Relaxed structures: P6422 TaSi2(10-10) on P63/mmc BN(0001)

2 cells of TaSi2(10-10) on 12 of BN(0001), with [1-210] along [11-20]; the film is strained by +5.0% and −0.8% in the plane and −0.3% along its normal. The learned potential PET-MAD placed the film on the substrate, for up to three pairs of terminations. DFT then relaxed up to 6 Å on each side of the interface, with the rest of the substrate held and the rest of the film rigid, and the same atoms of each slab alone.

The interface (72 B, 72 N, 36 Si and 18 Ta atoms), relaxed in r2SCAN+rVV10:
198
Lattice="-5.0046 0 0 0 -13.0023 0 0 0 44.8" pbc="T T F"
N -3.737 -12.28 7.295
N -1.235 -12.28 7.295
B -4.988 -11.557 7.295
B -2.486 -11.557 7.295
N -4.988 -10.113 7.295
N -2.486 -10.113 7.295
B -3.737 -9.39 7.295
B -1.234 -9.39 7.295
N -3.737 -7.946 7.295
N -1.235 -7.946 7.295
B -4.988 -7.223 7.295
B -2.486 -7.223 7.295
N -4.988 -5.779 7.295
N -2.486 -5.779 7.295
B -3.737 -5.056 7.295
B -1.234 -5.056 7.295
N -3.737 -3.611 7.295
N -1.235 -3.611 7.295
B -4.988 -2.889 7.295
B -2.486 -2.889 7.295
N -4.988 -1.444 7.295
N -2.486 -1.444 7.295
B -3.737 -0.722 7.295
B -1.234 -0.722 7.295
B -3.763 -12.289 10.618
B -1.261 -12.289 10.618
N -2.512 -11.567 10.618
N -0.01 -11.567 10.618
B -2.512 -10.122 10.618
B -0.01 -10.122 10.618
N -3.763 -9.4 10.618
N -1.261 -9.4 10.618
B -3.763 -7.955 10.618
B -1.261 -7.955 10.618
N -2.512 -7.233 10.618
N -0.01 -7.233 10.618
B -2.512 -5.788 10.618
B -0.01 -5.788 10.618
N -3.763 -5.066 10.618
N -1.261 -5.066 10.618
B -3.763 -3.621 10.618
B -1.261 -3.621 10.618
N -2.512 -2.898 10.618
N -0.01 -2.898 10.618
B -2.512 -1.454 10.618
B -0.01 -1.454 10.618
N -3.763 -0.732 10.618
N -1.261 -0.732 10.618
N -3.753 -12.28 13.987
N -1.251 -12.28 13.987
B -2.502 -11.558 13.987
B 0 -11.558 13.987
N -2.502 -10.113 13.987
N 0 -10.113 13.987
B -3.753 -9.39 13.987
B -1.251 -9.39 13.987
N -3.753 -7.946 13.987
N -1.251 -7.946 13.987
B -2.502 -7.223 13.987
B 0 -7.223 13.987
N -2.502 -5.779 13.987
N 0 -5.779 13.987
B -3.753 -5.056 13.987
B -1.251 -5.056 13.987
N -3.753 -3.612 13.987
N -1.251 -3.612 13.987
B -2.502 -2.889 13.987
B 0 -2.889 13.987
N -2.502 -1.445 13.987
N 0 -1.445 13.987
B -3.753 -0.722 13.987
B -1.251 -0.722 13.987
B -3.753 -12.28 17.222
B -1.251 -12.28 17.222
N -2.502 -11.558 17.222
N 0 -11.558 17.222
B -2.502 -10.113 17.222
B 0 -10.113 17.222
N -3.753 -9.39 17.222
N -1.251 -9.39 17.222
B -3.753 -7.946 17.222
B -1.251 -7.946 17.222
N -2.502 -7.223 17.222
N 0 -7.223 17.222
B -2.502 -5.779 17.222
B 0 -5.779 17.222
N -3.753 -5.056 17.222
N -1.251 -5.056 17.222
B -3.753 -3.612 17.222
B -1.251 -3.612 17.222
N -2.502 -2.889 17.222
N 0 -2.889 17.222
B -2.502 -1.445 17.222
B 0 -1.445 17.222
N -3.753 -0.722 17.222
N -1.251 -0.722 17.222
N -3.771 -12.272 20.504
N -1.269 -12.272 20.505
B -2.52 -11.551 20.5
B -0.018 -11.55 20.502
N -2.519 -10.105 20.49
N -0.016 -10.104 20.488
B -3.77 -9.382 20.476
B -1.268 -9.383 20.481
N -3.769 -7.938 20.471
N -1.266 -7.938 20.469
B -2.518 -7.215 20.476
B -0.016 -7.215 20.474
N -2.518 -5.77 20.484
N -0.016 -5.771 20.486
B -3.769 -5.048 20.501
B -1.267 -5.048 20.497
N -3.769 -3.603 20.522
N -1.267 -3.603 20.523
B -2.518 -2.88 20.523
B -0.015 -2.881 20.524
N -2.518 -1.437 20.524
N -0.016 -1.437 20.528
B -3.769 -0.715 20.523
B -1.267 -0.715 20.521
N -2.529 -7.228 23.589
B -3.8 -12.293 23.727
B -1.293 -12.294 23.737
N -2.545 -11.566 23.739
N -0.043 -11.569 23.673
B -1.285 -7.948 23.698
N -0.034 -7.229 23.69
B -2.537 -5.784 23.674
B -0.037 -5.782 23.705
N -3.788 -5.069 23.679
B -2.524 -10.132 23.822
B -0.047 -10.137 23.848
N -1.287 -9.397 23.773
B -3.778 -7.927 23.78
N -1.289 -5.052 23.783
N -3.805 -0.73 23.781
N -1.297 -0.734 23.843
B -0.049 -1.436 23.91
N -3.786 -9.389 23.999
B -3.806 -3.659 23.978
B -1.295 -3.634 24.033
N -0.042 -2.892 24.068
B -2.556 -1.427 24.052
N -2.565 -2.91 24.168
Ta -3.727 -9.231 26.505
Ta -3.639 -2.767 26.454
Si -2.633 -7.043 26.948
Si -4.718 -4.966 26.949
Si -4.813 -11.409 26.978
Si -2.589 -0.574 26.96
Si -1.222 -9.239 27.475
Si -1.146 -2.749 27.498
Ta -2.433 -11.38 28.304
Ta -4.963 -7.122 28.314
Ta -2.41 -4.872 28.314
Ta -4.962 -0.6 28.314
Si -3.68 -2.738 29.129
Si -3.698 -9.247 29.153
Si -4.877 -11.395 29.684
Si -2.516 -7.095 29.675
Si -4.853 -4.894 29.674
Si -2.507 -0.593 29.677
Ta -1.194 -9.245 30.373
Ta -1.18 -2.746 30.358
Si -2.524 -11.417 30.99
Si -4.86 -7.074 30.996
Si -2.514 -4.917 30.995
Si -4.861 -0.57 30.991
Si -3.691 -9.245 31.699
Si -3.687 -2.745 31.691
Ta -4.941 -11.395 32.418
Ta -2.437 -7.096 32.416
Ta -4.941 -4.894 32.418
Ta -2.437 -0.595 32.416
Si -1.187 -9.246 33.167
Si -1.187 -2.745 33.167
Si -2.367 -11.388 33.793
Si -0.006 -7.105 33.795
Si -2.367 -4.887 33.793
Si -0.006 -0.604 33.795
Ta -3.692 -9.248 34.444
Ta -3.692 -2.747 34.444
Si -0.007 -11.439 35.047
Si -2.372 -7.055 35.041
Si -0.007 -4.938 35.047
Si -2.372 -0.554 35.041
Si -1.187 -9.248 35.878
Si -1.187 -2.747 35.878
Ta -2.486 -11.406 36.485
Ta -4.894 -7.094 36.488
Ta -2.486 -4.905 36.485
Ta -4.894 -0.592 36.488
Si -3.69 -9.251 37.227
Si -3.69 -2.749 37.227
Si -0.12 -11.202 37.578
Si -2.256 -7.296 37.574
Si -0.12 -4.701 37.578
Si -2.256 -0.794 37.574

The strained slab of P6422 TaSi2(10-10) alone (36 Si and 18 Ta atoms), relaxed in r2SCAN+rVV10:
54
Lattice="-5.0046 0 0 0 -13.0023 0 0 0 24" pbc="T T F"
Ta -3.731 -9.249 6.497
Ta -3.731 -2.748 6.497
Si -4.806 -11.482 6.768
Si -2.651 -7.018 6.77
Si -4.807 -4.98 6.768
Si -2.652 -0.517 6.77
Si -1.228 -9.249 7.404
Si -1.228 -2.748 7.404
Ta -2.484 -11.38 8.203
Ta -4.977 -7.118 8.202
Ta -2.484 -4.879 8.203
Ta -4.977 -0.617 8.202
Si -3.731 -9.249 9.078
Si -3.731 -2.748 9.078
Si -4.916 -11.4 9.561
Si -2.546 -7.098 9.561
Si -4.916 -4.899 9.561
Si -2.546 -0.597 9.561
Ta -1.228 -9.249 10.281
Ta -1.228 -2.748 10.281
Si -2.566 -11.425 10.89
Si -4.896 -7.074 10.891
Si -2.566 -4.924 10.89
Si -4.896 -0.572 10.891
Si -3.731 -9.249 11.607
Si -3.731 -2.748 11.607
Ta -4.982 -11.399 12.32
Ta -2.478 -7.1 12.318
Ta -4.982 -4.898 12.32
Ta -2.478 -0.599 12.318
Si -1.229 -9.25 13.07
Si -1.229 -2.749 13.07
Si -2.408 -11.392 13.695
Si -0.047 -7.109 13.698
Si -2.408 -4.891 13.695
Si -0.047 -0.608 13.698
Ta -3.733 -9.252 14.346
Ta -3.733 -2.751 14.346
Si -0.048 -11.443 14.95
Si -2.414 -7.059 14.943
Si -0.048 -4.942 14.95
Si -2.414 -0.558 14.943
Si -1.229 -9.252 15.781
Si -1.229 -2.751 15.781
Ta -2.527 -11.41 16.387
Ta -4.936 -7.098 16.391
Ta -2.527 -4.908 16.387
Ta -4.936 -0.596 16.391
Si -3.732 -9.254 17.129
Si -3.732 -2.753 17.129
Si -0.161 -11.206 17.481
Si -2.298 -7.299 17.477
Si -0.161 -4.705 17.481
Si -2.298 -0.798 17.477

The interface (72 B, 72 N, 36 Si and 18 Ta atoms), relaxed in r2SCAN+rVV10:
198
Lattice="-5.0046 0 0 0 -13.0023 0 0 0 44.8" pbc="T T F"
N -3.737 -12.28 6.98
N -1.235 -12.28 6.98
B -4.988 -11.557 6.981
B -2.486 -11.557 6.981
N -4.988 -10.113 6.98
N -2.486 -10.113 6.98
B -3.737 -9.39 6.981
B -1.234 -9.39 6.981
N -3.737 -7.946 6.98
N -1.235 -7.946 6.98
B -4.988 -7.223 6.981
B -2.486 -7.223 6.981
N -4.988 -5.779 6.98
N -2.486 -5.779 6.98
B -3.737 -5.056 6.981
B -1.234 -5.056 6.981
N -3.737 -3.611 6.98
N -1.235 -3.611 6.98
B -4.988 -2.889 6.981
B -2.486 -2.889 6.981
N -4.988 -1.444 6.98
N -2.486 -1.444 6.98
B -3.737 -0.722 6.981
B -1.234 -0.722 6.981
B -3.763 -12.289 10.304
B -1.261 -12.289 10.304
N -2.512 -11.567 10.304
N -0.01 -11.567 10.304
B -2.512 -10.122 10.304
B -0.01 -10.122 10.304
N -3.763 -9.4 10.304
N -1.261 -9.4 10.304
B -3.763 -7.955 10.304
B -1.261 -7.955 10.304
N -2.512 -7.233 10.304
N -0.01 -7.233 10.304
B -2.512 -5.788 10.304
B -0.01 -5.788 10.304
N -3.763 -5.066 10.304
N -1.261 -5.066 10.304
B -3.763 -3.621 10.304
B -1.261 -3.621 10.304
N -2.512 -2.898 10.304
N -0.01 -2.898 10.304
B -2.512 -1.454 10.304
B -0.01 -1.454 10.304
N -3.763 -0.732 10.304
N -1.261 -0.732 10.304
N -3.753 -12.28 13.672
N -1.251 -12.28 13.672
B -2.502 -11.558 13.672
B 0 -11.558 13.672
N -2.502 -10.113 13.672
N 0 -10.113 13.672
B -3.753 -9.39 13.672
B -1.251 -9.39 13.672
N -3.753 -7.946 13.672
N -1.251 -7.946 13.672
B -2.502 -7.223 13.672
B 0 -7.223 13.672
N -2.502 -5.779 13.672
N 0 -5.779 13.672
B -3.753 -5.056 13.672
B -1.251 -5.056 13.672
N -3.753 -3.612 13.672
N -1.251 -3.612 13.672
B -2.502 -2.889 13.672
B 0 -2.889 13.672
N -2.502 -1.445 13.672
N 0 -1.445 13.672
B -3.753 -0.722 13.672
B -1.251 -0.722 13.672
B -3.753 -12.28 16.908
B -1.251 -12.28 16.908
N -2.502 -11.558 16.908
N 0 -11.558 16.908
B -2.502 -10.113 16.908
B 0 -10.113 16.908
N -3.753 -9.39 16.908
N -1.251 -9.39 16.908
B -3.753 -7.946 16.908
B -1.251 -7.946 16.908
N -2.502 -7.223 16.908
N 0 -7.223 16.908
B -2.502 -5.779 16.908
B 0 -5.779 16.908
N -3.753 -5.056 16.908
N -1.251 -5.056 16.908
B -3.753 -3.612 16.908
B -1.251 -3.612 16.908
N -2.502 -2.889 16.908
N 0 -2.889 16.908
B -2.502 -1.445 16.908
B 0 -1.445 16.908
N -3.753 -0.722 16.908
N -1.251 -0.722 16.908
N -3.734 -12.265 20.233
N -1.232 -12.266 20.232
B -4.985 -11.543 20.232
B -2.483 -11.543 20.233
N -4.985 -10.098 20.233
N -2.483 -10.098 20.233
B -3.734 -9.376 20.234
B -1.232 -9.376 20.233
N -3.734 -7.931 20.234
N -1.232 -7.931 20.233
B -4.985 -7.209 20.233
B -2.483 -7.209 20.233
N -4.985 -5.765 20.233
N -2.483 -5.764 20.232
B -3.734 -5.042 20.232
B -1.232 -5.042 20.233
N -3.734 -3.597 20.232
N -1.232 -3.597 20.232
B -4.985 -2.875 20.233
B -2.482 -2.875 20.233
N -4.985 -1.43 20.232
N -2.483 -1.43 20.233
B -3.734 -0.708 20.232
B -1.232 -0.708 20.233
B -3.723 -12.26 23.544
B -1.221 -12.263 23.543
N -4.975 -11.539 23.536
N -2.471 -11.54 23.536
B -4.974 -10.096 23.547
B -2.473 -10.096 23.541
N -3.724 -9.374 23.545
N -1.221 -9.372 23.545
B -3.722 -7.929 23.545
B -1.222 -7.928 23.549
N -4.974 -7.207 23.541
N -2.472 -7.206 23.547
B -4.975 -5.76 23.536
B -2.472 -5.761 23.54
N -3.723 -5.039 23.533
N -1.221 -5.039 23.528
B -3.724 -3.594 23.54
B -1.219 -3.594 23.539
N -4.973 -2.871 23.533
N -2.472 -2.872 23.546
B -4.975 -1.428 23.546
N -1.22 -0.705 23.543
B -2.47 -1.426 23.551
N -3.723 -0.704 23.552
Si -4.451 -12.895 26.819
Si -1.629 -10.274 26.823
Si -4.464 -6.401 26.825
Si -1.637 -3.779 26.819
Si -3.047 -8.337 27.256
Si -3.046 -1.837 27.263
Ta -1.834 -12.662 27.918
Ta -4.253 -10.514 27.921
Ta -1.84 -6.161 27.923
Ta -4.255 -4.014 27.921
Si -0.544 -8.338 28.617
Si -0.544 -1.837 28.616
Si -4.373 -12.687 29.34
Si -1.719 -10.492 29.342
Si -4.373 -6.185 29.342
Si -1.719 -3.988 29.341
Ta -3.046 -8.338 30.011
Ta -3.046 -1.837 30.014
Si -1.722 -12.684 30.602
Si -4.37 -10.493 30.602
Si -1.722 -6.184 30.604
Si -4.37 -3.992 30.603
Si -0.544 -8.338 31.269
Si -0.543 -1.837 31.269
Ta -4.296 -12.69 32.02
Ta -1.795 -10.487 32.023
Ta -4.296 -6.189 32.02
Ta -1.795 -3.986 32.023
Si -3.046 -8.338 32.764
Si -3.046 -1.837 32.764
Si -1.871 -12.669 33.418
Si -4.216 -10.511 33.417
Si -1.871 -6.168 33.418
Si -4.216 -4.01 33.417
Ta -0.546 -8.343 34.038
Ta -0.546 -1.842 34.038
Si -4.262 -12.675 34.752
Si -1.833 -10.507 34.752
Si -4.262 -6.174 34.752
Si -1.833 -4.006 34.752
Si -3.043 -8.339 35.266
Si -3.043 -1.838 35.266
Ta -1.818 -12.722 36.119
Ta -4.272 -10.459 36.116
Ta -1.818 -6.221 36.119
Ta -4.272 -3.958 36.116
Si -0.544 -8.341 36.98
Si -0.544 -1.84 36.98
Si -4.186 -12.614 37.525
Si -1.908 -10.568 37.527
Si -4.186 -6.112 37.525
Si -1.908 -4.066 37.527
Ta -3.051 -8.341 37.83
Ta -3.051 -1.84 37.83

The strained slab of P6422 TaSi2(10-10) alone (36 Si and 18 Ta atoms), relaxed in r2SCAN+rVV10:
54
Lattice="-5.0046 0 0 0 -13.0023 0 0 0 24" pbc="T T F"
Si -4.454 -12.906 6.462
Si -1.634 -10.274 6.463
Si -4.454 -6.404 6.462
Si -1.634 -3.773 6.463
Si -3.045 -8.34 6.926
Si -3.045 -1.839 6.926
Ta -1.833 -12.664 7.576
Ta -4.255 -10.519 7.576
Ta -1.833 -6.162 7.576
Ta -4.255 -4.018 7.576
Si -0.542 -8.341 8.268
Si -0.542 -1.84 8.268
Si -4.369 -12.691 8.989
Si -1.719 -10.492 8.99
Si -4.369 -6.19 8.989
Si -1.719 -3.991 8.99
Ta -3.045 -8.341 9.672
Ta -3.045 -1.84 9.672
Si -1.721 -12.687 10.258
Si -4.37 -10.496 10.258
Si -1.721 -6.186 10.258
Si -4.37 -3.995 10.258
Si -0.543 -8.342 10.925
Si -0.543 -1.841 10.925
Ta -4.296 -12.693 11.676
Ta -1.795 -10.49 11.678
Ta -4.296 -6.192 11.676
Ta -1.795 -3.989 11.678
Si -3.046 -8.342 12.419
Si -3.046 -1.841 12.419
Si -1.871 -12.672 13.073
Si -4.216 -10.514 13.072
Si -1.871 -6.171 13.073
Si -4.216 -4.013 13.072
Ta -0.546 -8.346 13.694
Ta -0.546 -1.845 13.694
Si -4.262 -12.678 14.408
Si -1.833 -10.511 14.407
Si -4.262 -6.177 14.408
Si -1.833 -4.009 14.407
Si -3.042 -8.342 14.922
Si -3.042 -1.841 14.922
Ta -1.818 -12.725 15.774
Ta -4.272 -10.462 15.771
Ta -1.818 -6.224 15.774
Ta -4.272 -3.961 15.771
Si -0.543 -8.344 16.635
Si -0.543 -1.843 16.635
Si -4.186 -12.617 17.181
Si -1.907 -10.571 17.182
Si -4.186 -6.116 17.181
Si -1.907 -4.07 17.182
Ta -3.051 -8.344 17.486
Ta -3.051 -1.843 17.486
